Relaxed crystal structures

FeSi17N24 (Pm), relaxed in r2SCAN:
{"group": "Pm", "cell": {"a": 7.599, "b": 8.765, "c": 7.632, "beta": 119.63}, "sites": [["Fe", "1a", 0, 0, 0], ["Si", "1a", 0.0605, 0, 0.4268], ["Si", "1a", 0.6334, 0, 0.0551], ["Si", "1b", 0.4102, 0.5, 0.2346], ["Si", "1b", 0.4626, 0.5, 0.6508], ["Si", "1b", 0.8284, 0.5, 0.5959], ["Si", "2c", 0.0042, 0.3356, 0.0005], ["Si", "2c", 0.057, 0.3336, 0.417], ["Si", "2c", 0.4099, 0.1687, 0.2358], ["Si", "2c", 0.4634, 0.1675, 0.6519], ["Si", "2c", 0.639, 0.3339, 0.0561], ["Si", "2c", 0.8248, 0.1694, 0.5927], ["N", "1a", 0.2749, 0, 0.1682], ["N", "1a", 0.5308, 0, 0.7952], ["N", "1a", 0.8963, 0, 0.169], ["N", "1a", 0.9022, 0, 0.5298], ["N", "1b", 0.2013, 0.5, 0.4936], ["N", "1b", 0.5636, 0.5, 0.1252], ["N", "1b", 0.5675, 0.5, 0.4943], ["N", "1b", 0.9383, 0.5, 0.8571], ["N", "2c", 0.2018, 0.1671, 0.497], ["N", "2c", 0.2656, 0.3342, 0.1593], ["N", "2c", 0.5298, 0.3339, 0.795], ["N", "2c", 0.5617, 0.1674, 0.1243], ["N", "2c", 0.5658, 0.1682, 0.4939], ["N", "2c", 0.8997, 0.3333, 0.1576], ["N", "2c", 0.8997, 0.3344, 0.5209], ["N", "2c", 0.9288, 0.1792, 0.8486]]}

FeSi17N24 (Pm), relaxed in PBE0:
{"group": "Pm", "cell": {"a": 7.588, "b": 8.757, "c": 7.622, "beta": 119.59}, "sites": [["Fe", "1a", 0, 0, 0], ["Si", "1a", 0.0619, 0, 0.4275], ["Si", "1a", 0.633, 0, 0.0551], ["Si", "1b", 0.4101, 0.5, 0.2351], ["Si", "1b", 0.4632, 0.5, 0.6514], ["Si", "1b", 0.8285, 0.5, 0.5953], ["Si", "2c", 0.004, 0.3357, 0], ["Si", "2c", 0.0576, 0.3337, 0.4168], ["Si", "2c", 0.41, 0.1688, 0.2363], ["Si", "2c", 0.4642, 0.1676, 0.6524], ["Si", "2c", 0.6395, 0.3339, 0.0567], ["Si", "2c", 0.8252, 0.1695, 0.5926], ["N", "1a", 0.2745, 0, 0.1684], ["N", "1a", 0.5311, 0, 0.7955], ["N", "1a", 0.8968, 0, 0.1692], ["N", "1a", 0.9024, 0, 0.5293], ["N", "1b", 0.2019, 0.5, 0.4938], ["N", "1b", 0.5639, 0.5, 0.1257], ["N", "1b", 0.5678, 0.5, 0.4945], ["N", "1b", 0.9384, 0.5, 0.8566], ["N", "2c", 0.2025, 0.1671, 0.4972], ["N", "2c", 0.2656, 0.3341, 0.1594], ["N", "2c", 0.5301, 0.3339, 0.7955], ["N", "2c", 0.5619, 0.1673, 0.1247], ["N", "2c", 0.5662, 0.1683, 0.4941], ["N", "2c", 0.9001, 0.3333, 0.1577], ["N", "2c", 0.9, 0.3344, 0.5207], ["N", "2c", 0.9289, 0.1788, 0.8486]]}

ReSi17N24 (Pm), relaxed in r2SCAN:
{"group": "Pm", "cell": {"a": 7.587, "b": 8.809, "c": 7.63, "beta": 119.32}, "sites": [["Re", "1a", 0, 0, 0], ["Si", "1a", 0.0859, 0, 0.4098], ["Si", "1a", 0.4633, 0, 0.3483], ["Si", "1b", 0.2632, 0.5, 0.7973], ["Si", "1b", 0.6242, 0.5, 0.7396], ["Si", "1b", 0.6778, 0.5, 0.158], ["Si", "2c", 0.0332, 0.3408, 0.974], ["Si", "2c", 0.0816, 0.3337, 0.3925], ["Si", "2c", 0.2545, 0.1655, 0.8025], ["Si", "2c", 0.4483, 0.3334, 0.3364], ["Si", "2c", 0.6185, 0.1701, 0.7422], ["Si", "2c", 0.6774, 0.1683, 0.1548], ["N", "1a", 0.1788, 0, 0.8672], ["N", "1a", 0.2084, 0, 0.2725], ["N", "1a", 0.5692, 0, 0.6077], ["N", "1a", 0.8287, 0, 0.2159], ["N", "1b", 0.1483, 0.5, 0.5352], ["N", "1b", 0.5232, 0.5, 0.8993], ["N", "1b", 0.5239, 0.5, 0.268], ["N", "1b", 0.8855, 0.5, 0.8944], ["N", "2c", 0.142, 0.1695, 0.5404], ["N", "2c", 0.1868, 0.3323, 0.2339], ["N", "2c", 0.1919, 0.3362, 0.8725], ["N", "2c", 0.515, 0.1663, 0.8992], ["N", "2c", 0.5315, 0.1659, 0.2737], ["N", "2c", 0.5471, 0.3346, 0.5946], ["N", "2c", 0.8211, 0.3339, 0.2334], ["N", "2c", 0.8736, 0.1915, 0.89]]}

OsSi17N24 (Pm), no spin, relaxed in r2SCAN:
{"group": "Pm", "cell": {"a": 7.592, "b": 8.793, "c": 7.615, "beta": 119.26}, "sites": [["Os", "1a", 0.0081, 0, 0.0089], ["Si", "1a", 0.0848, 0, 0.4123], ["Si", "1a", 0.4655, 0, 0.3495], ["Si", "1b", 0.2644, 0.5, 0.7982], ["Si", "1b", 0.6237, 0.5, 0.7388], ["Si", "1b", 0.6778, 0.5, 0.158], ["Si", "2c", 0.0307, 0.339, 0.9704], ["Si", "2c", 0.0814, 0.3335, 0.3925], ["Si", "2c", 0.2553, 0.1657, 0.805], ["Si", "2c", 0.4463, 0.3333, 0.3347], ["Si", "2c", 0.6177, 0.1706, 0.7412], ["Si", "2c", 0.6779, 0.1685, 0.1547], ["N", "1a", 0.182, 0, 0.8734], ["N", "1a", 0.21, 0, 0.2759], ["N", "1a", 0.5647, 0, 0.6072], ["N", "1a", 0.8297, 0, 0.2159], ["N", "1b", 0.1483, 0.5, 0.5354], ["N", "1b", 0.5238, 0.5, 0.8993], ["N", "1b", 0.5231, 0.5, 0.2674], ["N", "1b", 0.8847, 0.5, 0.8917], ["N", "2c", 0.1413, 0.1694, 0.542], ["N", "2c", 0.1847, 0.331, 0.2321], ["N", "2c", 0.1944, 0.3366, 0.8748], ["N", "2c", 0.5153, 0.166, 0.8995], ["N", "2c", 0.5322, 0.1658, 0.274], ["N", "2c", 0.5446, 0.3348, 0.5934], ["N", "2c", 0.8213, 0.3339, 0.2332], ["N", "2c", 0.8729, 0.1887, 0.8807]]}

MnSi17N24 (Pm), relaxed in r2SCAN:
{"group": "Pm", "cell": {"a": 7.605, "b": 8.792, "c": 7.609, "beta": 119.86}, "sites": [["Mn", "1a", 0, 0, 0], ["Si", "1a", 0.0631, 0, 0.4242], ["Si", "1a", 0.4326, 0, 0.369], ["Si", "1b", 0.242, 0.5, 0.8265], ["Si", "1b", 0.6056, 0.5, 0.7713], ["Si", "1b", 0.6589, 0.5, 0.1899], ["Si", "2c", 0.0117, 0.3372, 0.0033], ["Si", "2c", 0.0638, 0.3338, 0.4205], ["Si", "2c", 0.2393, 0.169, 0.8269], ["Si", "2c", 0.4279, 0.3337, 0.3652], ["Si", "2c", 0.6023, 0.1694, 0.7711], ["Si", "2c", 0.6585, 0.1673, 0.1895], ["N", "1a", 0.1651, 0, 0.8923], ["N", "1a", 0.1743, 0, 0.2751], ["N", "1a", 0.5421, 0, 0.632], ["N", "1a", 0.8021, 0, 0.2621], ["N", "1b", 0.1312, 0.5, 0.5644], ["N", "1b", 0.5026, 0.5, 0.9293], ["N", "1b", 0.504, 0.5, 0.2973], ["N", "1b", 0.867, 0.5, 0.9252], ["N", "2c", 0.1294, 0.1675, 0.5652], ["N", "2c", 0.1679, 0.3342, 0.2636], ["N", "2c", 0.168, 0.3349, 0.8974], ["N", "2c", 0.4995, 0.1667, 0.9293], ["N", "2c", 0.5054, 0.1667, 0.2989], ["N", "2c", 0.5315, 0.3344, 0.6259], ["N", "2c", 0.802, 0.3335, 0.2657], ["N", "2c", 0.8606, 0.1821, 0.9255]]}

CrSi17N24 (Pm), relaxed in r2SCAN:
{"group": "Pm", "cell": {"a": 7.615, "b": 8.763, "c": 7.619, "beta": 119.73}, "sites": [["Cr", "1a", 0, 0, 0], ["Si", "1a", 0.3604, 0, 0.4291], ["Si", "1a", 0.4162, 0, 0.0563], ["Si", "1b", 0.1778, 0.5, 0.651], ["Si", "1b", 0.7587, 0.5, 0.5964], ["Si", "1b", 0.8152, 0.5, 0.2346], ["Si", "2c", 0.1774, 0.1674, 0.6515], ["Si", "2c", 0.353, 0.3336, 0.4196], ["Si", "2c", 0.4087, 0.3339, 0.0561], ["Si", "2c", 0.7592, 0.1689, 0.5943], ["Si", "2c", 0.8165, 0.168, 0.2331], ["Si", "2c", 0.9899, 0.3361, 0.0027], ["N", "1a", 0.2504, 0, 0.7964], ["N", "1a", 0.2689, 0, 0.1709], ["N", "1a", 0.6207, 0, 0.5339], ["N", "1a", 0.8832, 0, 0.1616], ["N", "1b", 0.2849, 0.5, 0.4958], ["N", "1b", 0.553, 0.5, 0.1242], ["N", "1b", 0.9123, 0.5, 0.8578], ["N", "1b", 0.9177, 0.5, 0.4947], ["N", "2c", 0.2505, 0.3334, 0.1593], ["N", "2c", 0.2539, 0.3337, 0.795], ["N", "2c", 0.288, 0.1667, 0.4992], ["N", "2c", 0.5545, 0.1681, 0.1224], ["N", "2c", 0.6135, 0.3343, 0.5228], ["N", "2c", 0.8861, 0.3346, 0.1605], ["N", "2c", 0.9105, 0.178, 0.8517], ["N", "2c", 0.9181, 0.1673, 0.4928]]}

VSi17N24 (Pm), relaxed in r2SCAN:
{"group": "Pm", "cell": {"a": 7.617, "b": 8.775, "c": 7.632, "beta": 119.82}, "sites": [["V", "1a", 0, 0, 0], ["Si", "1a", 0.0631, 0, 0.4213], ["Si", "1a", 0.4339, 0, 0.3665], ["Si", "1b", 0.2398, 0.5, 0.8198], ["Si", "1b", 0.6029, 0.5, 0.7647], ["Si", "1b", 0.657, 0.5, 0.1829], ["Si", "2c", 0.0104, 0.3375, 0.9971], ["Si", "2c", 0.0623, 0.3339, 0.4139], ["Si", "2c", 0.2384, 0.1676, 0.8202], ["Si", "2c", 0.4269, 0.3337, 0.3593], ["Si", "2c", 0.5997, 0.1694, 0.7653], ["Si", "2c", 0.6572, 0.1672, 0.1834], ["N", "1a", 0.1653, 0, 0.8825], ["N", "1a", 0.1764, 0, 0.2751], ["N", "1a", 0.5435, 0, 0.6282], ["N", "1a", 0.8021, 0, 0.2559], ["N", "1b", 0.1302, 0.5, 0.558], ["N", "1b", 0.5004, 0.5, 0.9228], ["N", "1b", 0.5027, 0.5, 0.2909], ["N", "1b", 0.8645, 0.5, 0.9188], ["N", "2c", 0.129, 0.1686, 0.5592], ["N", "2c", 0.1664, 0.334, 0.2567], ["N", "2c", 0.1655, 0.3344, 0.8904], ["N", "2c", 0.4988, 0.1676, 0.924], ["N", "2c", 0.5052, 0.1666, 0.2941], ["N", "2c", 0.53, 0.3344, 0.6194], ["N", "2c", 0.8008, 0.3337, 0.2589], ["N", "2c", 0.8578, 0.1805, 0.9202]]}
